Relaxed surfaces of SiSc4Te3 (P63/mmc)

Miller indices refer to the conventional cell with roughly a = 4.0 Å, c = 26.8 Å. A slab's termination, or an adsorbate's site, needn't be the most stable one. Unless it was free, the lattice is the bulk crystal's, which may come from another functional.

A (10-10) slab with Sc4Te6 beyond the crystal's formula (28 Sc, 6 Si and 24 Te atoms), relaxed in r2SCAN:
58
Lattice="4.0847 0 0 0 27.0573 0 0 0 29.0497" pbc="T T F"
Te 0 6.764 7.337
Te 2.042 16.849 8.632
Te 2.042 23.737 8.632
Sc 2.042 5.108 8.728
Sc 2.042 8.421 8.728
Te 0 3.307 9.649
Te 0 10.222 9.649
Sc 0 18.44 9.922
Sc 0 22.146 9.922
Sc 0 15.071 10.06
Sc 0 25.516 10.06
Te 2.042 6.764 11.024
Si 2.042 13.61 10.979
Te 2.042 20.293 10.976
Si 2.042 26.976 10.979
Sc 0 1.316 12.086
Sc 0 4.95 12.061
Sc 0 8.578 12.061
Sc 0 12.213 12.086
Te 0 16.87 12.313
Te 0 23.716 12.313
Te 2.042 3.251 13.27
Te 2.042 10.277 13.27
Sc 2.042 14.899 13.391
Sc 2.042 18.613 13.428
Sc 2.042 21.973 13.428
Sc 2.042 25.687 13.391
Te 0 6.764 14.4
Si 0 0 14.525
Si 0 13.529 14.525
Te 0 20.293 14.65
Sc 2.042 5.084 15.621
Sc 2.042 8.445 15.621
Sc 2.042 1.371 15.659
Sc 2.042 12.158 15.659
Te 2.042 16.78 15.78
Te 2.042 23.806 15.78
Te 0 3.342 16.736
Te 0 10.187 16.736
Sc 0 14.844 16.964
Sc 0 18.479 16.989
Sc 0 22.107 16.989
Sc 0 25.742 16.964
Te 2.042 20.293 18.026
Si 2.042 0.082 18.071
Te 2.042 6.764 18.074
Si 2.042 13.447 18.071
Sc 0 1.542 18.99
Sc 0 11.987 18.99
Sc 0 4.911 19.127
Sc 0 8.618 19.127
Te 0 16.835 19.401
Te 0 23.751 19.401
Sc 2.042 18.636 20.322
Sc 2.042 21.95 20.322
Te 2.042 3.32 20.418
Te 2.042 10.208 20.418
Te 0 20.293 21.713

A (10-10) slab with Sc4Te8 beyond the crystal's formula (28 Sc, 6 Si and 26 Te atoms), relaxed in r2SCAN:
60
Lattice="4.0847 0 0 0 27.0573 0 0 0 29.0497" pbc="T T F"
Te 0 6.764 7.357
Te 0 20.293 7.415
Te 2.042 16.653 8.593
Te 2.042 23.933 8.593
Sc 2.042 5.107 8.757
Sc 2.042 8.422 8.757
Sc 0 18.533 9.483
Sc 0 22.053 9.483
Te 0 3.304 9.67
Te 0 10.224 9.67
Sc 0 15.025 10.047
Sc 0 25.561 10.047
Te 2.042 6.764 11.047
Si 2.042 13.569 11.002
Te 2.042 20.293 10.955
Si 2.042 27.017 11.002
Sc 0 1.334 12.103
Sc 0 4.96 12.083
Sc 0 8.569 12.083
Sc 0 12.194 12.103
Te 0 16.937 12.216
Te 0 23.649 12.216
Te 2.042 3.256 13.295
Te 2.042 10.273 13.295
Sc 2.042 14.913 13.359
Sc 2.042 18.594 13.446
Sc 2.042 21.992 13.446
Sc 2.042 25.673 13.359
Te 0 6.764 14.422
Si 0 0 14.525
Si 0 13.529 14.525
Te 0 20.293 14.627
Sc 2.042 5.066 15.604
Sc 2.042 8.463 15.604
Sc 2.042 1.384 15.691
Sc 2.042 12.145 15.691
Te 2.042 16.785 15.755
Te 2.042 23.801 15.755
Te 0 3.409 16.833
Te 0 10.12 16.833
Sc 0 14.863 16.947
Sc 0 25.723 16.947
Sc 0 18.488 16.967
Sc 0 22.098 16.967
Si 2.042 0.041 18.048
Si 2.042 13.488 18.048
Te 2.042 20.293 18.003
Te 2.042 6.764 18.094
Sc 0 1.497 19.003
Sc 0 12.032 19.003
Te 0 16.833 19.379
Te 0 23.753 19.379
Sc 0 5.004 19.566
Sc 0 8.524 19.566
Sc 2.042 18.636 20.293
Sc 2.042 21.95 20.293
Te 2.042 3.124 20.456
Te 2.042 10.405 20.456
Te 0 6.764 21.635
Te 0 20.293 21.693

A (10-10) slab with Sc4Te4 beyond the crystal's formula (28 Sc, 6 Si and 22 Te atoms), relaxed in r2SCAN:
56
Lattice="4.0847 0 0 0 27.0573 0 0 0 30.2289" pbc="T T F"
Te 2.042 23.748 7.617
Sc 0 22.11 8.925
Sc 0 25.527 9.01
Te 2.042 6.793 9.502
Te 2.042 20.267 9.79
Si 2.042 27 9.911
Sc 0 5.213 10.917
Sc 0 8.361 10.908
Te 0 16.659 10.97
Sc 0 1.225 11.138
Sc 0 12.391 11.328
Te 0 23.697 11.258
Te 2.042 10.325 11.817
Te 2.042 3.344 11.936
Sc 2.042 18.404 12.082
Sc 2.042 21.872 12.301
Sc 2.042 25.651 12.314
Sc 2.042 15.003 12.414
Te 0 6.789 13.254
Si 0 13.619 13.516
Te 0 20.126 13.451
Si 0 27.027 13.454
Sc 2.042 8.554 14.266
Sc 2.042 5.089 14.42
Sc 2.042 12.092 14.404
Sc 2.042 1.426 14.47
Te 2.042 23.701 14.644
Te 2.042 16.86 14.678
Te 0 3.357 15.585
Te 0 10.197 15.551
Sc 0 14.965 15.825
Sc 0 21.968 15.809
Sc 0 25.631 15.759
Sc 0 18.504 15.963
Si 2.042 13.438 16.713
Si 2.042 0.03 16.775
Te 2.042 6.932 16.778
Te 2.042 20.269 16.975
Sc 0 12.054 17.815
Sc 0 1.406 17.914
Sc 0 5.185 17.928
Sc 0 8.654 18.147
Te 0 23.713 18.293
Te 0 16.733 18.412
Sc 2.042 14.666 18.901
Te 2.042 3.36 18.97
Sc 2.042 25.832 19.09
Te 2.042 10.398 19.259
Sc 2.042 18.697 19.321
Sc 2.042 21.845 19.312
Si 0 0.057 20.318
Te 0 6.79 20.438
Te 0 20.264 20.727
Sc 2.042 1.53 21.219
Sc 2.042 4.947 21.304
Te 0 3.309 22.612

A (10-10) slab with Sc4Te4 beyond the crystal's formula (28 Sc, 6 Si and 22 Te atoms), relaxed in r2SCAN:
56
Lattice="4.0847 0 0 0 27.0573 0 0 0 26.6914" pbc="T T F"
Te 2.042 16.863 7.509
Te 2.042 23.723 7.509
Sc 2.042 1.238 7.963
Sc 2.042 12.291 7.963
Te 0 3.131 8.392
Te 0 10.398 8.392
Sc 0 18.455 8.826
Sc 0 22.131 8.826
Sc 0 15.116 8.931
Sc 0 25.47 8.931
Te 2.042 6.764 9.409
Te 2.042 20.293 9.874
Si 2.042 13.735 10.029
Si 2.042 26.851 10.029
Sc 0 5.073 10.619
Sc 0 8.456 10.619
Sc 0 1.349 10.977
Sc 0 12.18 10.977
Te 0 16.897 11.228
Te 0 23.689 11.228
Te 2.042 3.366 11.954
Te 2.042 10.163 11.954
Sc 2.042 18.65 12.327
Sc 2.042 21.936 12.327
Sc 2.042 15.007 12.403
Sc 2.042 25.579 12.403
Te 0 6.764 13.055
Si 0 0 13.346
Si 0 13.529 13.346
Te 0 20.293 13.636
Sc 2.042 1.478 14.288
Sc 2.042 12.05 14.288
Sc 2.042 5.122 14.364
Sc 2.042 8.407 14.364
Te 2.042 16.895 14.738
Te 2.042 23.691 14.738
Te 0 3.369 15.464
Te 0 10.16 15.464
Sc 0 14.877 15.714
Sc 0 25.709 15.714
Sc 0 18.601 16.072
Sc 0 21.985 16.072
Si 2.042 0.207 16.663
Si 2.042 13.322 16.663
Te 2.042 6.764 16.817
Te 2.042 20.293 17.283
Sc 0 1.588 17.761
Sc 0 11.941 17.761
Sc 0 4.926 17.865
Sc 0 8.602 17.865
Te 0 16.659 18.299
Te 0 23.927 18.299
Sc 2.042 14.767 18.729
Sc 2.042 25.819 18.729
Te 2.042 3.334 19.183
Te 2.042 10.195 19.183

A (10-10) slab with Sc2Te2 beyond the crystal's formula (26 Sc, 6 Si and 20 Te atoms), relaxed in r2SCAN:
52
Lattice="4.0847 0 0 0 27.0573 0 0 0 26.6914" pbc="T T F"
Te 2.042 16.884 7.49
Te 2.042 23.698 7.563
Sc 2.042 12.274 7.945
Te 0 10.381 8.389
Sc 0 18.456 8.82
Sc 0 15.105 8.874
Sc 0 22.117 8.869
Sc 0 25.454 8.994
Te 2.042 6.724 9.432
Te 2.042 20.288 9.912
Si 2.042 26.935 9.874
Si 2.042 13.737 9.999
Sc 0 8.48 10.631
Sc 0 5.206 10.836
Sc 0 1.224 11.015
Sc 0 12.191 10.964
Te 0 16.86 11.195
Te 0 23.664 11.28
Te 2.042 3.312 11.842
Te 2.042 10.18 11.956
Sc 2.042 18.59 12.305
Sc 2.042 25.625 12.296
Sc 2.042 14.989 12.383
Sc 2.042 21.931 12.417
Te 0 6.85 13.114
Si 0 0 13.346
Si 0 13.529 13.346
Te 0 20.207 13.578
Sc 2.042 5.126 14.274
Sc 2.042 12.069 14.308
Sc 2.042 1.432 14.395
Sc 2.042 8.468 14.387
Te 2.042 16.878 14.735
Te 2.042 23.745 14.85
Te 0 3.394 15.412
Te 0 10.198 15.496
Sc 0 14.866 15.727
Sc 0 25.834 15.677
Sc 0 21.851 15.855
Sc 0 18.578 16.061
Si 2.042 13.32 16.692
Si 2.042 0.122 16.818
Te 2.042 6.769 16.779
Te 2.042 20.333 17.26
Sc 0 1.604 17.698
Sc 0 4.941 17.823
Sc 0 11.952 17.818
Sc 0 8.602 17.871
Te 0 16.676 18.302
Sc 2.042 14.783 18.746
Te 2.042 3.359 19.129
Te 2.042 10.174 19.201

A (10-10) slab (24 Sc, 6 Si and 18 Te atoms), relaxed in r2SCAN:
48
Lattice="4.0847 0 0 0 27.0573 0 0 0 26.6914" pbc="T T F"
Te 2.042 16.894 7.559
Te 2.042 23.692 7.559
Sc 0 18.463 8.869
Sc 0 22.123 8.869
Sc 0 15.112 8.962
Sc 0 25.474 8.962
Te 2.042 6.764 9.421
Si 2.042 13.629 9.844
Si 2.042 26.957 9.844
Te 2.042 20.293 9.951
Sc 0 5.195 10.833
Sc 0 8.334 10.833
Sc 0 1.224 11.008
Sc 0 12.305 11.008
Te 0 16.878 11.254
Te 0 23.708 11.254
Te 2.042 3.312 11.839
Te 2.042 10.217 11.839
Sc 2.042 14.934 12.272
Sc 2.042 25.652 12.272
Sc 2.042 18.589 12.399
Sc 2.042 21.997 12.399
Te 0 6.764 13.18
Si 0 0 13.346
Si 0 13.529 13.346
Te 0 20.293 13.512
Sc 2.042 5.06 14.293
Sc 2.042 8.469 14.293
Sc 2.042 1.406 14.419
Sc 2.042 12.123 14.419
Te 2.042 16.841 14.853
Te 2.042 23.745 14.853
Te 0 3.349 15.438
Te 0 10.179 15.438
Sc 0 14.752 15.684
Sc 0 25.834 15.684
Sc 0 18.723 15.858
Sc 0 21.863 15.858
Te 2.042 6.764 16.741
Si 2.042 0.1 16.848
Si 2.042 13.428 16.848
Te 2.042 20.293 17.27
Sc 0 1.583 17.73
Sc 0 11.946 17.73
Sc 0 4.935 17.822
Sc 0 8.594 17.822
Te 2.042 3.365 19.133
Te 2.042 10.164 19.133

A (10-10) slab with Sc2Te4 beyond the crystal's formula (50 Sc, 12 Si and 40 Te atoms), relaxed in r2SCAN:
102
Lattice="8.1693 0 0 0 27.0573 0 0 0 26.6914" pbc="T T F"
Te 2.042 16.877 7.497
Te 6.127 16.907 7.488
Te 2.042 23.716 7.548
Te 6.127 23.718 7.547
Sc 2.042 11.826 8.09
Te 4.26 10.346 8.47
Te 7.994 10.346 8.47
Sc 0.011 18.469 8.814
Sc 4.074 18.469 8.814
Sc 4.142 15.135 8.92
Sc 8.112 15.135 8.92
Sc 4.086 22.134 8.85
Sc 8.168 22.134 8.85
Sc 0 25.469 8.985
Sc 4.085 25.469 8.985
Te 2.042 6.71 9.474
Te 6.127 6.719 9.499
Si 6.127 13.67 9.828
Si 2.042 13.674 9.864
Te 2.042 20.312 9.895
Te 6.127 20.301 9.893
Si 2.042 26.949 9.867
Si 6.127 26.95 9.867
Sc 0.024 8.542 10.619
Sc 4.06 8.542 10.619
Sc 0.001 5.197 10.879
Sc 4.084 5.197 10.879
Sc 4.142 12.194 10.922
Sc 8.112 12.194 10.922
Sc 0 1.228 11.015
Sc 4.085 1.228 11.015
Te 0.002 16.866 11.186
Te 4.083 16.866 11.186
Te 0 23.675 11.264
Te 4.085 23.675 11.264
Te 2.042 3.301 11.865
Te 6.127 3.302 11.864
Te 2.042 10.21 12.018
Te 6.127 10.187 12.013
Sc 6.127 14.928 12.269
Sc 2.042 14.952 12.319
Sc 2.042 18.596 12.264
Sc 6.127 18.592 12.273
Sc 2.042 25.632 12.288
Sc 6.127 25.629 12.289
Sc 2.042 21.943 12.401
Sc 6.127 21.942 12.4
Te 0.001 6.856 13.138
Te 4.084 6.856 13.138
Si 0 0 13.346
Si 4.085 0 13.346
Si 0 13.529 13.346
Si 4.085 13.529 13.346
Te -0.001 20.202 13.553
Te 4.085 20.202 13.553
Sc 2.042 5.115 14.292
Sc 6.127 5.115 14.29
Sc 2.042 1.428 14.403
Sc 6.127 1.426 14.403
Sc 2.042 8.465 14.418
Sc 6.127 8.461 14.428
Sc 2.042 12.129 14.422
Sc 6.127 12.106 14.373
Te 6.127 16.847 14.673
Te 2.042 16.871 14.679
Te 2.042 23.755 14.827
Te 6.127 23.757 14.826
Te 0 3.382 15.428
Te 4.085 3.382 15.428
Te 4.087 10.191 15.505
Te 8.167 10.191 15.505
Sc 0 25.83 15.676
Sc 4.085 25.83 15.676
Sc 0.058 14.863 15.769
Sc 4.027 14.863 15.769
Sc -0.001 21.86 15.812
Sc 4.085 21.86 15.812
Sc 4.109 18.515 16.073
Sc 8.145 18.515 16.073
Si 2.042 0.107 16.824
Si 6.127 0.108 16.825
Te 6.127 6.746 16.797
Te 2.042 6.756 16.799
Si 6.127 13.384 16.827
Si 2.042 13.387 16.863
Te 2.042 20.338 17.192
Te 6.127 20.347 17.218
Sc 0 1.588 17.707
Sc 4.085 1.588 17.707
Sc 0.001 4.923 17.841
Sc 4.083 4.923 17.841
Sc 0.058 11.923 17.771
Sc 4.027 11.923 17.771
Sc 4.095 8.588 17.877
Sc 8.159 8.588 17.877
Te 0.175 16.712 18.221
Te 3.91 16.712 18.221
Sc 6.127 15.231 18.601
Te 2.042 3.34 19.144
Te 6.127 3.341 19.143
Te 2.042 10.15 19.204
Te 6.127 10.18 19.194

A (10-10) slab with Sc4Te8 beyond the crystal's formula (52 Sc, 12 Si and 44 Te atoms), relaxed in r2SCAN:
108
Lattice="8.1693 0 0 0 27.0573 0 0 0 26.6914" pbc="T T F"
Te 2.042 16.893 7.489
Te 6.127 16.864 7.499
Te 2.042 23.693 7.489
Te 6.127 23.722 7.499
Sc 6.127 1.685 8.104
Sc 6.127 11.844 8.104
Te 0.176 3.166 8.477
Te 3.908 3.166 8.477
Te 0.176 10.362 8.477
Te 3.908 10.362 8.477
Sc 4.093 18.467 8.807
Sc 8.161 18.467 8.807
Sc 4.093 22.119 8.807
Sc 8.161 22.119 8.807
Sc 0.056 15.153 8.957
Sc 4.029 15.153 8.957
Sc 0.056 25.433 8.957
Sc 4.029 25.433 8.957
Te 6.127 6.764 9.449
Te 2.042 6.764 9.503
Si 2.042 13.684 9.852
Si 6.127 13.682 9.888
Te 2.042 20.293 9.868
Te 6.127 20.293 9.87
Si 2.042 26.902 9.852
Si 6.127 26.904 9.888
Sc 4.106 5.002 10.605
Sc 8.148 5.002 10.605
Sc 4.106 8.526 10.605
Sc 8.148 8.526 10.605
Sc 0.061 1.333 10.931
Sc 4.024 1.333 10.931
Sc 0.061 12.196 10.931
Sc 4.024 12.196 10.931
Te 4.087 16.905 11.214
Te 8.167 16.905 11.214
Te 4.087 23.681 11.214
Te 8.167 23.681 11.214
Te 2.042 3.346 12.01
Te 6.127 3.329 12.013
Te 2.042 10.183 12.01
Te 6.127 10.2 12.013
Sc 2.042 14.948 12.288
Sc 6.127 14.968 12.333
Sc 2.042 18.646 12.31
Sc 6.127 18.652 12.304
Sc 2.042 21.94 12.31
Sc 6.127 21.934 12.304
Sc 2.042 25.638 12.288
Sc 6.127 25.618 12.333
Te 4.086 6.764 13.074
Te 8.168 6.764 13.074
Si 0 0 13.346
Si 4.085 0 13.346
Si 0 13.529 13.346
Si 4.085 13.529 13.346
Te 0.001 20.293 13.618
Te 4.084 20.293 13.618
Sc 2.042 1.439 14.359
Sc 6.127 1.419 14.404
Sc 2.042 5.123 14.388
Sc 6.127 5.118 14.382
Sc 2.042 8.406 14.388
Sc 6.127 8.411 14.382
Sc 2.042 12.09 14.359
Sc 6.127 12.11 14.404
Te 2.042 16.858 14.679
Te 6.127 16.875 14.682
Te 2.042 23.728 14.679
Te 6.127 23.711 14.682
Te 0.003 3.376 15.477
Te 4.082 3.376 15.477
Te 0.003 10.153 15.477
Te 4.082 10.153 15.477
Sc 4.145 14.861 15.76
Sc 8.109 14.861 15.76
Sc 4.145 25.725 15.76
Sc 8.109 25.725 15.76
Sc 0.021 18.531 16.087
Sc 4.063 18.531 16.087
Sc 0.021 22.055 16.087
Sc 4.063 22.055 16.087
Si 2.042 0.153 16.804
Si 6.127 0.155 16.84
Te 2.042 6.764 16.822
Te 6.127 6.764 16.824
Si 2.042 13.375 16.804
Si 6.127 13.373 16.84
Te 2.042 20.293 17.242
Te 6.127 20.293 17.188
Sc 4.141 1.624 17.734
Sc 8.113 1.624 17.734
Sc 4.141 11.904 17.734
Sc 8.113 11.904 17.734
Sc 0.008 4.939 17.884
Sc 4.076 4.939 17.884
Sc 0.008 8.59 17.884
Sc 4.076 8.59 17.884
Te 4.261 16.695 18.215
Te 7.993 16.695 18.215
Te 4.261 23.891 18.215
Te 7.993 23.891 18.215
Sc 2.042 15.213 18.588
Sc 2.042 25.373 18.588
Te 2.042 3.335 19.192
Te 6.127 3.365 19.202
Te 2.042 10.193 19.192
Te 6.127 10.164 19.202

A (10-10) slab with Te2 beyond the crystal's formula (48 Sc, 12 Si and 38 Te atoms), relaxed in r2SCAN:
98
Lattice="8.1693 0 0 0 27.0573 0 0 0 29.0497" pbc="T T F"
Te 0 20.293 7.468
Te 2.087 16.744 8.708
Te 6.083 16.744 8.708
Te 2.087 23.842 8.708
Te 6.083 23.842 8.708
Sc 0 18.555 9.575
Sc 0 22.031 9.575
Sc 4.085 18.408 9.99
Sc 4.085 22.178 9.99
Sc 4.085 15.04 10.14
Sc 0 15.063 10.125
Sc 0 25.523 10.125
Sc 4.085 25.546 10.14
Te 2.037 6.764 10.629
Te 6.133 6.764 10.629
Si 2.033 13.579 11.045
Si 6.136 13.579 11.045
Te 2.057 20.293 11.035
Te 6.112 20.293 11.035
Si 2.033 27.007 11.045
Si 6.136 27.007 11.045
Sc 4.085 5.203 12.04
Sc 4.085 8.325 12.04
Sc 0 5.202 12.063
Sc 0 8.326 12.063
Sc 0 1.261 12.21
Sc 4.085 1.256 12.212
Sc 0 12.267 12.21
Sc 4.085 12.273 12.212
Te 0 16.952 12.31
Te 0 23.634 12.31
Te 4.085 16.866 12.395
Te 4.085 23.72 12.395
Te 2.042 3.323 13.067
Te 6.127 3.323 13.067
Te 2.042 10.205 13.067
Te 6.127 10.205 13.067
Sc 2.021 14.943 13.428
Sc 6.148 14.943 13.428
Sc 2.021 25.643 13.428
Sc 6.148 25.643 13.428
Sc 2.054 18.592 13.541
Sc 6.115 18.592 13.541
Sc 2.054 21.994 13.541
Sc 6.115 21.994 13.541
Te 0 6.764 14.414
Te 4.085 6.764 14.394
Si 0 0 14.525
Si 4.085 0 14.525
Si 0 13.529 14.525
Si 4.085 13.529 14.525
Te 0 20.293 14.636
Te 4.085 20.293 14.656
Sc 2.054 5.063 15.509
Sc 6.115 5.063 15.509
Sc 2.054 8.466 15.509
Sc 6.115 8.466 15.509
Sc 2.021 1.415 15.622
Sc 6.148 1.415 15.622
Sc 2.021 12.114 15.622
Sc 6.148 12.114 15.622
Te 2.042 16.852 15.983
Te 6.127 16.852 15.983
Te 2.042 23.734 15.983
Te 6.127 23.734 15.983
Te 4.085 3.337 16.655
Te 0 3.424 16.739
Te 0 10.105 16.739
Te 4.085 10.191 16.655
Sc 0 14.79 16.839
Sc 4.085 14.784 16.838
Sc 0 25.796 16.839
Sc 4.085 25.802 16.838
Sc 0 18.731 16.987
Sc 4.085 18.732 17.009
Sc 0 21.855 16.987
Sc 4.085 21.854 17.009
Si 2.033 0.05 18.005
Si 6.136 0.05 18.005
Te 2.057 6.764 18.014
Te 6.112 6.764 18.014
Si 2.033 13.479 18.005
Si 6.136 13.479 18.005
Te 2.037 20.293 18.42
Te 6.133 20.293 18.42
Sc 0 1.534 18.924
Sc 4.085 1.511 18.91
Sc 0 11.995 18.924
Sc 4.085 12.017 18.91
Sc 4.085 4.88 19.059
Sc 4.085 8.649 19.059
Sc 0 5.026 19.475
Sc 0 8.502 19.475
Te 2.087 3.215 20.342
Te 6.083 3.215 20.342
Te 2.087 10.313 20.342
Te 6.083 10.313 20.342
Te 0 6.764 21.582

A (10-10) slab with Sc6Te8 beyond the crystal's formula (30 Sc, 6 Si and 26 Te atoms), relaxed in r2SCAN:
62
Lattice="4.0847 0 0 0 27.0573 0 0 0 31.408" pbc="T T F"
Te 0 10.78 7.651
Te 2.042 6.686 8.467
Sc 0 8.62 9.353
Te 0 16.801 9.781
Te 0 23.81 9.779
Sc 0 5.14 9.937
Sc 0 11.867 10.152
Te 2.042 3.348 10.875
Te 2.042 10.046 11.06
Sc 2.042 18.409 11.074
Sc 2.042 22.205 11.057
Sc 2.042 15.052 11.205
Sc 2.042 25.593 11.205
Te 0 20.309 12.055
Te 0 6.876 12.157
Si 0 13.577 12.16
Si 0 27.028 12.162
Sc 2.042 1.36 13.285
Sc 2.042 5.028 13.279
Sc 2.042 12.166 13.342
Te 2.042 23.775 13.433
Sc 2.042 8.486 13.521
Te 2.042 16.842 13.452
Te 0 3.295 14.482
Sc 0 18.626 14.523
Sc 0 22.024 14.506
Te 0 10.26 14.557
Sc 0 14.89 14.569
Sc 0 25.704 14.561
Si 2.042 0 15.704
Te 2.042 6.696 15.724
Si 2.042 13.529 15.704
Te 2.042 20.361 15.684
Sc 0 1.353 16.847
Sc 0 12.167 16.839
Sc 0 5.033 16.902
Sc 0 8.431 16.885
Te 0 16.798 16.851
Te 0 23.762 16.926
Sc 2.042 18.571 17.887
Te 2.042 3.282 17.975
Te 2.042 10.215 17.956
Sc 2.042 14.892 18.066
Sc 2.042 22.03 18.129
Sc 2.042 25.697 18.123
Si 0 0.029 19.246
Si 0 13.481 19.248
Te 0 20.182 19.251
Te 0 6.748 19.353
Sc 2.042 1.464 20.203
Sc 2.042 12.005 20.203
Sc 2.042 8.649 20.334
Te 2.042 17.011 20.348
Sc 2.042 4.852 20.351
Te 2.042 23.71 20.533
Sc 0 15.19 21.256
Sc 0 21.918 21.471
Te 0 3.248 21.629
Te 0 10.256 21.627
Sc 0 18.437 22.055
Te 2.042 20.371 22.941
Te 0 16.278 23.757

A (10-10) slab with Sc6Te6 beyond the crystal's formula (30 Sc, 6 Si and 24 Te atoms), relaxed in r2SCAN:
60
Lattice="4.0847 0 0 0 27.0573 0 0 0 29.0497" pbc="T T F"
Te 0 6.735 7.251
Sc 2.042 8.327 8.609
Te 2.042 16.795 8.605
Te 2.042 23.713 8.646
Sc 2.042 5.089 8.691
Sc 2.042 12.329 9.019
Te 0 10.3 9.514
Te 0 3.296 9.627
Sc 0 18.39 9.904
Sc 0 22.122 9.939
Sc 0 15.01 10
Sc 0 25.495 10.074
Te 2.042 6.763 10.959
Te 2.042 20.255 10.968
Si 2.042 26.958 10.99
Si 2.042 13.655 11.158
Sc 0 4.958 12.023
Sc 0 8.538 11.981
Sc 0 1.31 12.086
Sc 0 12.186 12.196
Te 0 16.843 12.31
Te 0 23.694 12.328
Te 2.042 10.221 13.212
Te 2.042 3.272 13.256
Sc 2.042 18.604 13.432
Sc 2.042 21.943 13.425
Sc 2.042 25.675 13.403
Sc 2.042 14.969 13.511
Te 0 6.78 14.371
Si 0 0 14.525
Si 0 13.529 14.525
Te 0 20.277 14.679
Sc 2.042 12.089 15.538
Sc 2.042 1.382 15.647
Sc 2.042 5.115 15.625
Sc 2.042 8.454 15.617
Te 2.042 16.837 15.837
Te 2.042 23.786 15.794
Te 0 3.363 16.721
Te 0 10.214 16.74
Sc 0 14.871 16.853
Sc 0 22.099 17.027
Sc 0 25.748 16.964
Sc 0 18.519 17.069
Si 2.042 13.403 17.892
Si 2.042 0.099 18.06
Te 2.042 6.802 18.082
Te 2.042 20.294 18.09
Sc 0 1.562 18.976
Sc 0 12.047 19.05
Sc 0 4.935 19.111
Sc 0 8.668 19.145
Te 0 23.761 19.423
Te 0 16.758 19.536
Sc 2.042 14.728 20.031
Te 2.042 3.344 20.404
Te 2.042 10.263 20.445
Sc 2.042 18.73 20.441
Sc 2.042 21.968 20.359
Te 0 20.323 21.799

A (10-10) slab with Sc6Te10 beyond the crystal's formula (22 Sc, 4 Si and 22 Te atoms), relaxed in r2SCAN:
48
Lattice="4.0847 0 0 0 27.0573 0 0 0 27.8706" pbc="T T F"
Te 0 10.772 7.671
Te 2.042 6.685 8.447
Te 2.042 20.29 8.562
Sc 0 8.61 9.357
Te 0 16.617 9.726
Te 0 23.98 9.75
Sc 0 5.124 9.895
Sc 0 11.857 10.18
Sc 2.042 18.521 10.617
Sc 2.042 22.103 10.598
Te 2.042 3.341 10.863
Te 2.042 10.027 11.075
Sc 2.042 14.98 11.184
Sc 2.042 25.598 11.249
Te 0 20.355 12.046
Te 0 6.873 12.124
Si 0 13.531 12.202
Si 0 27.046 12.194
Sc 2.042 5.054 13.219
Sc 2.042 1.381 13.292
Sc 2.042 12.108 13.329
Te 2.042 16.889 13.301
Te 2.042 23.644 13.394
Sc 2.042 8.423 13.509
Sc 0 18.635 14.362
Te 0 3.414 14.477
Sc 0 14.95 14.541
Te 0 10.168 14.57
Sc 0 25.676 14.578
Sc 0 22.003 14.652
Si 2.042 0.011 15.677
Si 2.042 13.526 15.668
Te 2.042 20.184 15.746
Te 2.042 6.702 15.825
Sc 0 1.46 16.621
Sc 0 12.077 16.687
Te 0 17.03 16.795
Te 0 23.716 17.007
Sc 0 4.954 17.273
Sc 0 8.537 17.253
Sc 2.042 15.201 17.691
Sc 2.042 21.934 17.976
Te 2.042 3.077 18.12
Te 2.042 10.44 18.145
Sc 2.042 18.447 18.513
Te 0 6.768 19.308
Te 0 20.372 19.424
Te 2.042 16.285 20.2

A (10-10) slab with Sc14Te16 beyond the crystal's formula (46 Sc, 8 Si and 40 Te atoms), relaxed in r2SCAN:
94
Lattice="8.1693 0 0 0 27.0573 0 0 0 27.8706" pbc="T T F"
Te 8.139 2.867 7.677
Te 2.038 10.736 8.043
Te 2.086 6.635 8.383
Te 6.118 6.915 8.506
Sc 8.135 4.989 9.511
Sc 0.235 8.526 9.553
Sc 3.874 8.559 9.592
Te 4.081 16.731 9.696
Te 8.165 16.719 9.714
Te 4.079 23.843 9.719
Te 8.168 23.864 9.745
Sc 4.121 5.271 9.888
Sc 0.026 1.773 10.173
Sc 0.345 11.87 10.184
Sc 3.732 11.878 10.213
Te 6.134 10.254 10.735
Te 6.053 3.446 11.014
Te 2.114 3.485 11.028
Sc 2.04 18.358 10.984
Sc 6.118 18.363 10.978
Sc 2.05 22.234 11.006
Sc 6.11 22.225 10.983
Sc 2.051 14.944 11.131
Sc 6.112 15.03 11.197
Sc 2.088 25.554 11.229
Sc 6.083 25.558 11.21
Te 2.034 9.929 11.389
Te 0 20.343 11.836
Te 4.074 20.274 11.975
Te 0.022 6.821 12.102
Si 8.155 13.549 12.15
Si 0.004 27.034 12.138
Te 4.07 6.893 12.199
Si 4.095 13.561 12.19
Si 4.079 27.04 12.156
Sc 2.07 1.38 13.288
Sc 6.099 1.361 13.303
Sc 6.13 12.14 13.265
Te 2.066 16.787 13.347
Sc 6.129 5.161 13.407
Sc 6.17 8.459 13.423
Sc 2.039 12.174 13.355
Te 6.095 16.828 13.384
Te 2.049 23.725 13.438
Te 6.118 23.726 13.414
Sc 2.045 5.145 13.487
Sc 2.004 8.365 13.731
Sc 0.039 18.692 14.14
Te 8.163 3.333 14.432
Sc 4.042 18.598 14.448
Sc 8.167 21.913 14.384
Te 4.094 3.331 14.456
Te 4.117 10.23 14.486
Te 8.146 10.271 14.524
Sc 0.003 14.883 14.516
Sc 4.083 21.896 14.464
Sc 4.082 14.917 14.606
Sc 4.112 25.696 14.567
Sc 8.142 25.677 14.583
Si 2.039 0.024 15.732
Si 6.132 0.017 15.715
Si 2.057 13.509 15.721
Si 6.116 13.497 15.68
Te 6.142 20.164 15.672
Te 2.02 20.237 15.768
Te 6.138 6.783 15.895
Te 2.042 6.714 16.034
Te 0.009 17.128 16.481
Sc 8.124 1.503 16.642
Sc 4.128 1.5 16.66
Sc 4.099 12.027 16.673
Sc 8.16 12.114 16.74
Te 8.098 23.572 16.843
Sc 4.102 4.832 16.888
Sc 8.161 4.824 16.865
Sc 0.003 8.699 16.887
Sc 4.094 8.694 16.892
Te 4.159 23.611 16.857
Te 4.078 16.803 17.136
Sc 1.698 15.187 17.686
Sc 6.479 15.179 17.657
Sc 2.017 25.284 17.698
Sc 6.091 21.787 17.983
Te 2.043 3.193 18.126
Te 6.133 3.214 18.152
Te 2.047 10.338 18.156
Te 6.13 10.327 18.175
Sc 1.807 18.531 18.317
Sc 6.337 18.498 18.279
Sc 2.077 22.068 18.36
Te 4.093 20.142 19.365
Te 8.126 20.422 19.487
Te 0.004 16.322 19.828
Te 2.072 24.19 20.194
